Relaxed surfaces of PtGe2 (Pnnm)

Miller indices refer to the conventional cell with roughly a = 5.8 Å, b = 6.2 Å, c = 2.9 Å. A slab's termination, or an adsorbate's site, needn't be the most stable one. Unless it was free, the lattice is the bulk crystal's, which may come from another functional.

A (101) slab with C added as an adsorbate (1 C, 16 Ge and 8 Pt atoms), relaxed in r2SCAN with the first 12 atoms held:
25
Lattice="6.2267 0 0 0 6.4794 0 0 0 23.0075" pbc="T T F"
Ge 3.933 2.144 6.066
Ge 5.407 5.383 6.066
Pt 6.177 1.196 6.424
Pt 3.163 4.436 6.424
Ge 2.271 0.289 6.521
Ge 0.842 3.529 6.521
Ge 5.426 0.347 8.608
Ge 3.914 3.586 8.608
Pt 0.007 2.715 8.961
Pt 3.106 5.954 8.961
Ge 2.313 1.808 9.296
Ge 0.8 5.047 9.296
Ge 5.459 1.756 11.214
Ge 3.849 4.98 11.174
Pt 6.196 4.106 11.481
Pt 3.148 0.872 11.624
Ge 0.837 6.446 12.012
Ge 2.269 3.231 12.099
Ge 5.353 4.029 13.797
Ge 4.044 0.703 13.998
Pt 0.113 6.227 14.396
Pt 3.075 3.073 14.485
Ge 2.338 5.364 14.735
C 5.175 2.316 14.831
Ge 0.853 1.997 15.063

A (101) slab with C added as an adsorbate (1 C, 16 Ge and 8 Pt atoms), relaxed in r2SCAN with the first 12 atoms held:
25
Lattice="6.2267 0 0 0 6.4794 0 0 0 23.0075" pbc="T T F"
Ge 3.933 2.144 6.066
Ge 5.407 5.383 6.066
Pt 6.177 1.196 6.424
Pt 3.163 4.436 6.424
Ge 2.271 0.289 6.521
Ge 0.842 3.529 6.521
Ge 5.426 0.347 8.608
Ge 3.914 3.586 8.608
Pt 0.007 2.715 8.961
Pt 3.106 5.954 8.961
Ge 2.313 1.808 9.296
Ge 0.8 5.047 9.296
Ge 5.401 1.704 11.178
Ge 3.871 4.905 11.223
Pt 3.113 0.785 11.476
Pt 6.201 4.016 11.6
Ge 0.819 6.404 11.812
Ge 2.319 3.11 12.097
Ge 3.801 0.676 13.886
Ge 5.383 3.46 13.927
Pt 6.1 5.817 13.97
Pt 3.063 3.039 14.497
Ge 2.319 5.391 14.979
Ge 0.946 2.042 15.067
C 0.883 0.169 15.397

A (101) slab with C added as an adsorbate (1 C, 16 Ge and 8 Pt atoms), relaxed in r2SCAN with the first 12 atoms held:
25
Lattice="6.2267 0 0 0 6.4794 0 0 0 23.0075" pbc="T T F"
Ge 3.933 2.144 6.066
Ge 5.407 5.383 6.066
Pt 6.177 1.196 6.424
Pt 3.163 4.436 6.424
Ge 2.271 0.289 6.521
Ge 0.842 3.529 6.521
Ge 5.426 0.347 8.608
Ge 3.914 3.586 8.608
Pt 0.007 2.715 8.961
Pt 3.106 5.954 8.961
Ge 2.313 1.808 9.296
Ge 0.8 5.047 9.296
Ge 5.387 1.68 11.179
Ge 3.851 4.958 11.191
Pt 6.157 4.031 11.511
Pt 3.099 0.825 11.584
Ge 2.25 3.197 11.884
Ge 0.813 6.399 11.866
Ge 5.186 3.253 13.751
Pt 0.043 5.449 13.994
Pt 2.869 2.493 14.161
Ge 3.812 0.248 14.357
Ge 0.611 1.711 14.735
Ge 2.287 4.759 14.652
C 5.617 0.32 15.18

A (101) slab with CH3 added as an adsorbate (1 C, 16 Ge, 3 H and 8 Pt atoms), relaxed in r2SCAN with the first 12 atoms held:
28
Lattice="6.2267 0 0 0 6.4794 0 0 0 23.0075" pbc="T T F"
Ge 3.933 2.144 6.066
Ge 5.407 5.383 6.066
Pt 6.177 1.196 6.424
Pt 3.163 4.436 6.424
Ge 2.271 0.289 6.521
Ge 0.842 3.529 6.521
Ge 5.426 0.347 8.608
Ge 3.914 3.586 8.608
Pt 0.007 2.715 8.961
Pt 3.106 5.954 8.961
Ge 2.313 1.808 9.296
Ge 0.8 5.047 9.296
Ge 5.423 1.738 11.206
Ge 3.887 4.93 11.193
Pt 3.124 0.803 11.558
Pt 6.196 4.056 11.56
Ge 0.803 6.439 11.92
Ge 2.261 3.158 11.98
Ge 4.027 0.776 13.994
Ge 5.511 3.851 13.974
Pt 0.08 6.31 14.23
Pt 3.105 3.092 14.263
Ge 2.377 5.448 14.34
Ge 0.88 2.118 14.957
C 0.741 2.097 16.934
H 5.952 1.839 17.232
H 1.434 1.367 17.348
H 0.99 3.086 17.317

A (101) slab with CH3 added as an adsorbate (1 C, 16 Ge, 3 H and 8 Pt atoms), relaxed in r2SCAN with the first 12 atoms held:
28
Lattice="6.2267 0 0 0 6.4794 0 0 0 23.0075" pbc="T T F"
Ge 3.933 2.144 6.066
Ge 5.407 5.383 6.066
Pt 6.177 1.196 6.424
Pt 3.163 4.436 6.424
Ge 2.271 0.289 6.521
Ge 0.842 3.529 6.521
Ge 5.426 0.347 8.608
Ge 3.914 3.586 8.608
Pt 0.007 2.715 8.961
Pt 3.106 5.954 8.961
Ge 2.313 1.808 9.296
Ge 0.8 5.047 9.296
Ge 5.423 1.706 11.2
Ge 3.904 4.946 11.186
Pt 6.223 4.044 11.537
Pt 3.114 0.83 11.582
Ge 0.794 6.413 11.888
Ge 2.329 3.186 11.966
Ge 5.411 3.11 13.918
Ge 3.95 6.295 13.883
Pt 0.031 5.441 14.047
Pt 3.114 2.11 14.206
Ge 2.262 4.476 14.346
Ge 0.796 1.24 14.404
C 3.583 1.906 16.29
H 4.561 1.441 16.414
H 3.601 2.894 16.744
H 2.837 1.292 16.788

A (101) slab with CO added as an adsorbate (1 C, 16 Ge, 1 O and 8 Pt atoms), relaxed in r2SCAN with the first 12 atoms held:
26
Lattice="6.2267 0 0 0 6.4794 0 0 0 23.0075" pbc="T T F"
Ge 3.933 2.144 6.066
Ge 5.407 5.383 6.066
Pt 6.177 1.196 6.424
Pt 3.163 4.436 6.424
Ge 2.271 0.289 6.521
Ge 0.842 3.529 6.521
Ge 5.426 0.347 8.608
Ge 3.914 3.586 8.608
Pt 0.007 2.715 8.961
Pt 3.106 5.954 8.961
Ge 2.313 1.808 9.296
Ge 0.8 5.047 9.296
Ge 5.427 1.739 11.202
Ge 3.923 4.998 11.178
Pt 6.217 4.075 11.549
Pt 3.109 0.872 11.556
Ge 0.793 6.433 11.879
Ge 2.366 3.276 12.108
Ge 3.773 1.433 14.007
Ge 5.209 4.698 13.995
Pt 6.048 0.515 14.134
Ge 0.554 2.86 14.088
Ge 2.131 6.125 14.252
Pt 2.926 3.747 14.539
C 3.1 3.774 16.455
O 3.213 3.754 17.592

A (101) slab (20 Ge and 10 Pt atoms), relaxed in r2SCAN:
30
Lattice="6.2267 0 0 0 6.4794 0 0 0 25.6417" pbc="T T F"
Ge 3.937 2.128 7.297
Ge 5.403 5.368 7.297
Pt 6.18 1.177 7.663
Pt 3.16 4.416 7.663
Ge 2.276 0.273 7.786
Ge 0.838 3.513 7.786
Ge 5.429 0.329 9.849
Ge 3.911 3.569 9.849
Pt 0.01 2.714 10.208
Pt 3.103 5.954 10.208
Ge 2.308 1.812 10.582
Ge 0.805 5.052 10.582
Ge 5.435 1.693 12.408
Ge 3.905 4.933 12.408
Pt 3.113 0.822 12.821
Pt 0 4.061 12.821
Ge 2.322 3.19 13.233
Ge 0.791 6.43 13.233
Ge 5.422 3.071 15.06
Ge 3.918 6.31 15.06
Pt 3.124 2.169 15.434
Pt 6.216 5.409 15.434
Ge 0.797 1.314 15.793
Ge 2.316 4.554 15.793
Ge 3.951 1.37 17.856
Ge 5.389 4.61 17.856
Pt 0.047 0.467 17.979
Pt 3.067 3.706 17.979
Ge 0.824 2.755 18.344
Ge 2.289 5.995 18.344

A (101) slab with Ge8 beyond the crystal's formula (20 Ge and 6 Pt atoms), relaxed in r2SCAN:
26
Lattice="6.2267 0 0 0 6.4794 0 0 0 24.7568" pbc="T T F"
Ge 3.135 0.732 7.43
Ge 6.205 3.972 7.43
Ge 0.615 1.578 7.559
Ge 2.499 4.818 7.559
Ge 5.42 0.365 9.23
Ge 3.92 3.605 9.23
Pt 0.021 2.769 9.832
Pt 3.093 6.009 9.832
Ge 2.344 1.892 10.159
Ge 0.769 5.132 10.159
Ge 5.442 1.681 11.939
Ge 3.898 4.921 11.939
Pt 3.113 0.822 12.378
Pt 0 4.061 12.378
Ge 2.329 3.202 12.817
Ge 0.785 6.441 12.817
Ge 5.457 2.991 14.598
Ge 3.883 6.231 14.598
Pt 3.134 2.114 14.925
Pt 6.206 5.353 14.925
Ge 0.807 1.278 15.527
Ge 2.306 4.518 15.527
Ge 5.612 0.065 17.198
Ge 3.728 3.305 17.198
Ge 3.091 0.911 17.327
Ge 0.022 4.151 17.327

A (101) slab with Ge6 beyond the crystal's formula (34 Ge and 14 Pt atoms), relaxed in r2SCAN:
48
Lattice="6.4794 0 0 0 12.4533 0 0 0 23.0075" pbc="T T F"
Ge 2.348 2.503 7.034
Ge 5.542 7.008 7.23
Ge 2.336 8.425 7.189
Ge 5.596 0.881 7.397
Ge 1.47 12.401 7.523
Pt 4.592 9.238 7.605
Pt 4.605 3.114 7.667
Pt 1.333 6.251 7.692
Ge 0.427 3.942 7.804
Ge 3.662 5.409 7.759
Ge 0.456 9.973 7.751
Ge 3.949 11.569 7.98
Ge 3.478 2.327 9.725
Ge 0.181 0.738 9.83
Ge 0.307 6.989 9.83
Ge 3.58 8.523 9.772
Pt 2.602 12.442 9.997
Pt 2.698 6.223 10.217
Pt 5.833 3.062 10.281
Pt 5.886 9.308 10.269
Ge 1.736 3.907 10.48
Ge 1.788 10.121 10.465
Ge 5.016 5.396 10.573
Ge 4.934 11.611 10.714
Ge 1.835 0.843 12.293
Ge 1.753 7.057 12.434
Ge 4.981 2.333 12.543
Ge 5.033 8.546 12.527
Pt 0.883 3.145 12.739
Pt 0.936 9.391 12.727
Pt 4.071 6.23 12.79
Pt 4.167 0.011 13.011
Ge 3.189 3.931 13.235
Ge 6.462 5.465 13.178
Ge 0.109 11.716 13.178
Ge 3.291 10.126 13.282
Ge 2.82 0.884 15.028
Ge 3.107 7.044 15.248
Ge 6.342 8.511 15.203
Ge 6.313 2.48 15.256
Pt 5.436 6.202 15.315
Pt 2.164 9.34 15.34
Pt 2.177 3.216 15.403
Ge 5.299 0.052 15.485
Ge 1.173 11.572 15.611
Ge 4.433 4.028 15.818
Ge 1.227 5.445 15.778
Ge 4.421 9.951 15.974
